Relaxed structures: P63/mmc C(0001) on P-3c1 Mg4Nb2O9(0001)

13 cells of C(0001) on 3 of Mg4Nb2O9(0001), with [2-750] along [1-100]; the film is strained by +0.5% and +0.5% in the plane and +0.3% along its normal. The learned potential PET-MAD placed the film on the substrate, for up to three pairs of terminations. DFT then relaxed up to 6 Å on each side of the interface, with the rest of the substrate held and the rest of the film rigid, and the same atoms of each slab alone.

The interface (C104Mg36Nb18O81), relaxed in r2SCAN+rVV10:
239
Lattice="0 8.899 0 -7.7067 -4.4495 0 0 0 46.08" pbc="T T F"
Mg -5.14 2.964 6.804
Mg -0.002 2.964 6.804
Mg -2.571 7.414 6.804
O -6.092 1.386 7.149
O -0.954 1.386 7.149
O -3.523 5.835 7.149
O -5.865 -1.524 7.153
O -3.459 0.128 7.152
O -3.296 2.925 7.153
O -6.028 4.578 7.152
O -0.89 4.578 7.152
O -0.728 7.375 7.153
Nb -5.139 -0.003 7.967
Nb -2.571 4.447 7.967
Nb -0.002 8.896 7.967
Mg -2.57 1.481 8.538
Mg -5.139 5.93 8.538
Mg -0.001 5.93 8.538
O -6.963 -3.145 9.465
O -4.383 -1.299 9.468
O -6.643 -0.008 9.466
O -1.505 -0.008 9.466
O -4.394 1.305 9.465
O -6.952 3.15 9.468
O -1.814 3.15 9.468
O -4.074 4.442 9.466
O -1.825 5.754 9.465
Mg -2.57 -1.484 10.331
Mg -5.139 2.966 10.331
Mg -0.001 2.966 10.331
Nb -5.138 0 10.975
Nb 0 0 10.975
Nb -2.569 4.449 10.975
O -6.107 -1.422 11.786
O -3.422 -0.128 11.786
O -5.885 1.55 11.786
O -0.747 1.55 11.786
O -3.538 3.028 11.786
O -5.991 4.321 11.786
O -0.853 4.321 11.786
O -3.316 5.999 11.786
O -0.969 7.477 11.786
Mg -5.138 -2.966 12.735
Mg -2.569 1.483 12.735
Mg 0 5.933 12.735
Mg -2.569 -1.483 13.191
Mg -5.138 2.966 13.191
Mg 0 2.966 13.191
O -6.738 -3.028 14.14
O -4.391 -1.55 14.14
O -6.853 0.128 14.14
O -1.716 0.128 14.14
O -4.169 1.422 14.14
O -6.96 2.9 14.14
O -1.822 2.9 14.14
O -4.285 4.578 14.14
O -1.6 5.871 14.14
Nb -5.138 0 14.939
Nb 0 0 14.939
Nb -2.569 4.449 14.939
Mg -5.138 -2.966 15.631
Mg -2.569 1.483 15.631
Mg 0 5.933 15.631
O -5.883 -1.291 16.448
O -3.647 0 16.448
O -5.883 1.291 16.448
O -0.746 1.291 16.448
O -3.314 3.158 16.448
O -6.216 4.449 16.448
O -1.078 4.449 16.448
O -3.314 5.741 16.448
O -0.746 7.608 16.448
Mg -2.569 -1.483 17.265
Mg -5.138 2.966 17.265
Mg 0 2.966 17.265
Nb -5.138 0 17.956
Nb 0 0 17.956
Nb -2.569 4.449 17.956
O -6.96 -2.9 18.756
O -4.169 -1.422 18.756
O -6.853 -0.128 18.756
O -1.716 -0.128 18.756
O -4.391 1.55 18.756
O -6.738 3.028 18.756
O -1.6 3.028 18.756
O -4.285 4.321 18.756
O -1.822 5.999 18.756
Mg -5.138 -2.966 19.705
Mg -2.569 1.483 19.705
Mg 0 5.933 19.705
Mg -2.569 -1.483 20.161
Mg -5.138 2.966 20.161
Mg 0 2.966 20.161
O -5.885 -1.55 21.109
O -3.422 0.128 21.109
O -6.107 1.422 21.109
O -0.969 1.422 21.109
O -3.316 2.9 21.109
O -5.991 4.578 21.109
O -0.853 4.578 21.109
O -3.538 5.871 21.109
O -0.747 7.349 21.109
Nb -5.138 -0.001 21.92
Nb 0.001 0.001 21.92
Nb -2.57 4.45 21.92
Mg -5.138 -2.966 22.569
Mg -2.569 1.483 22.564
Mg 0 5.933 22.567
O -6.951 -3.146 23.424
O -4.387 -1.306 23.425
O -6.646 0.003 23.426
O -1.508 0.005 23.431
O -4.379 1.303 23.43
O -6.954 3.143 23.426
O -1.82 3.141 23.431
O -4.076 4.452 23.425
O -1.813 5.755 23.427
Mg -2.568 -1.481 24.374
Mg -5.136 2.965 24.373
Mg -0.002 2.966 24.374
Nb -5.143 -0.004 24.915
Nb -7.7 4.447 24.914
Nb -2.57 4.457 24.916
O -6.092 -1.39 25.741
O -3.469 -0.136 25.746
O -5.863 1.511 25.746
O -0.715 1.514 25.745
O -3.521 3.072 25.745
O -6.025 4.32 25.74
O -0.898 4.324 25.747
O -3.299 5.97 25.742
O -0.944 7.515 25.746
Mg -5.14 -2.966 26.127
Mg -7.706 1.483 26.131
Mg -2.568 1.483 26.069
C -7.224 0.112 28.847
C -7.623 1.483 28.837
C -6.63 2.515 28.847
C -1.302 6.277 28.85
C -6.439 -2.623 28.868
C -4.064 -1.939 28.873
C -5.445 -1.594 28.866
C -3.074 -0.91 28.863
C -5.843 -0.228 28.855
C -0.704 -0.227 28.86
C -3.476 0.454 28.863
C -4.856 0.802 28.858
C -1.099 1.14 28.862
C -2.483 1.486 28.858
C -5.249 2.169 28.855
C -0.113 2.171 28.858
C -2.883 2.856 28.865
C -4.263 3.198 28.865
C -0.51 3.534 28.853
C -7.032 3.878 28.857
C -1.89 3.883 28.859
C -4.66 4.563 28.871
C -6.042 4.908 28.87
C -2.289 5.247 28.858
C -3.669 5.591 28.872
C -1.697 7.645 28.857
C -7.239 -3.652 32.191
C -6.249 -2.623 32.191
C -3.878 -1.938 32.192
C -6.646 -1.256 32.191
C -4.274 -0.57 32.191
C -5.655 -0.227 32.191
C -1.904 0.112 32.19
C -3.284 0.459 32.19
C -6.052 1.14 32.189
C -0.914 1.141 32.191
C -7.434 1.483 32.188
C -3.683 1.825 32.191
C -5.063 2.17 32.191
C -1.31 2.508 32.19
C -2.691 2.853 32.19
C -5.46 3.536 32.192
C -0.32 3.537 32.189
C -6.842 3.88 32.191
C -3.088 4.22 32.189
C -4.469 4.565 32.192
C -0.718 4.904 32.19
C -2.099 5.25 32.191
C -4.868 5.932 32.19
C -2.498 6.616 32.191
C -0.125 7.3 32.189
C -1.506 7.644 32.189
C -6.388 -2.636 35.54
C -4.017 -1.952 35.54
C -5.4 -1.61 35.54
C -3.029 -0.925 35.54
C -5.795 -0.24 35.54
C -0.657 -0.241 35.54
C -7.178 0.102 35.54
C -3.424 0.444 35.54
C -4.807 0.786 35.54
C -1.052 1.129 35.54
C -7.573 1.471 35.54
C -2.436 1.471 35.54
C -5.202 2.155 35.54
C -0.064 2.155 35.54
C -6.585 2.498 35.54
C -2.831 2.84 35.54
C -4.214 3.182 35.54
C -0.46 3.524 35.54
C -6.981 3.867 35.54
C -1.843 3.867 35.54
C -4.609 4.551 35.54
C -5.993 4.893 35.54
C -2.238 5.236 35.54
C -3.621 5.578 35.54
C -1.25 6.263 35.54
C -1.645 7.632 35.54
C -7.368 -3.675 39.044
C -6.38 -2.648 39.044
C -4.009 -1.963 39.044
C -6.776 -1.279 39.044
C -4.404 -0.594 39.044
C -5.788 -0.252 39.044
C -2.033 0.09 39.044
C -3.416 0.433 39.044
C -6.183 1.117 39.044
C -1.045 1.117 39.044
C -7.566 1.46 39.044
C -3.811 1.802 39.044
C -5.195 2.144 39.044
C -1.44 2.486 39.044
C -2.823 2.829 39.044
C -5.59 3.513 39.044
C -0.452 3.513 39.044
C -6.973 3.855 39.044
C -3.219 4.198 39.044
C -4.602 4.54 39.044
C -0.847 4.882 39.044
C -2.231 5.224 39.044
C -4.997 5.909 39.044
C -2.626 6.594 39.044
C -0.255 7.278 39.044
C -1.638 7.62 39.044

The strained slab of P63/mmc C(0001) alone (C104), relaxed in r2SCAN+rVV10:
104
Lattice="0 8.899 0 -7.7067 -4.4495 0 0 0 24" pbc="T T F"
C -6.388 -2.649 6.973
C -4.017 -1.967 6.972
C -5.396 -1.62 6.973
C -3.027 -0.936 6.972
C -5.795 -0.254 6.971
C -0.657 -0.251 6.974
C -7.175 0.091 6.974
C -3.425 0.431 6.971
C -4.806 0.777 6.974
C -1.054 1.116 6.973
C -7.574 1.457 6.971
C -2.435 1.461 6.974
C -5.205 2.143 6.969
C -0.062 2.144 6.971
C -6.585 2.488 6.975
C -2.833 2.827 6.973
C -4.213 3.172 6.974
C -0.459 3.511 6.973
C -6.983 3.854 6.971
C -1.84 3.854 6.972
C -4.611 4.538 6.973
C -5.992 4.883 6.973
C -2.238 5.221 6.973
C -3.619 5.566 6.971
C -1.248 6.251 6.973
C -1.647 7.617 6.971
C -4.289 -0.56 10.35
C -5.67 -0.219 10.346
C -1.918 0.121 10.349
C -6.857 3.892 10.348
C -3.104 4.23 10.348
C -7.253 -3.64 10.354
C -6.261 -2.612 10.356
C -3.894 -1.927 10.352
C -6.664 -1.247 10.354
C -3.298 0.468 10.354
C -6.067 1.148 10.354
C -0.928 1.15 10.355
C -7.447 1.493 10.358
C -3.696 1.834 10.359
C -5.077 2.179 10.356
C -1.323 2.517 10.356
C -2.705 2.864 10.351
C -5.477 3.545 10.352
C -0.337 3.549 10.351
C -4.485 4.573 10.352
C -0.734 4.915 10.352
C -2.115 5.26 10.352
C -4.881 5.939 10.356
C -2.512 6.626 10.36
C -0.137 7.309 10.351
C -1.518 7.654 10.351
C -6.319 -2.633 13.735
C -7.703 -2.291 13.735
C -3.948 -1.948 13.735
C -5.331 -1.606 13.735
C -2.96 -0.922 13.735
C -5.726 -0.237 13.735
C -0.589 -0.237 13.735
C -7.11 0.105 13.735
C -3.355 0.447 13.735
C -4.739 0.79 13.735
C -0.984 1.132 13.735
C -7.505 1.474 13.735
C -2.367 1.474 13.735
C -5.134 2.159 13.735
C -6.517 2.501 13.735
C -2.762 2.843 13.735
C -4.146 3.186 13.735
C -0.391 3.528 13.735
C -6.912 3.87 13.735
C -1.774 3.87 13.735
C -4.541 4.555 13.735
C -5.924 4.897 13.735
C -2.17 5.239 13.735
C -3.553 5.581 13.735
C -1.182 6.266 13.735
C -1.577 7.635 13.735
C -7.3 -3.671 17.239
C -6.312 -2.644 17.239
C -3.941 -1.96 17.239
C -6.707 -1.275 17.239
C -4.336 -0.591 17.239
C -5.719 -0.249 17.239
C -1.964 0.094 17.239
C -3.348 0.436 17.239
C -6.114 1.121 17.239
C -0.977 1.121 17.239
C -7.498 1.463 17.239
C -3.743 1.805 17.239
C -5.126 2.147 17.239
C -1.372 2.49 17.239
C -2.755 2.832 17.239
C -5.521 3.517 17.239
C -0.384 3.517 17.239
C -6.905 3.859 17.239
C -3.15 4.201 17.239
C -4.534 4.543 17.239
C -0.779 4.886 17.239
C -2.162 5.228 17.239
C -4.929 5.912 17.239
C -2.557 6.597 17.239
C -0.186 7.282 17.239
C -1.569 7.624 17.239
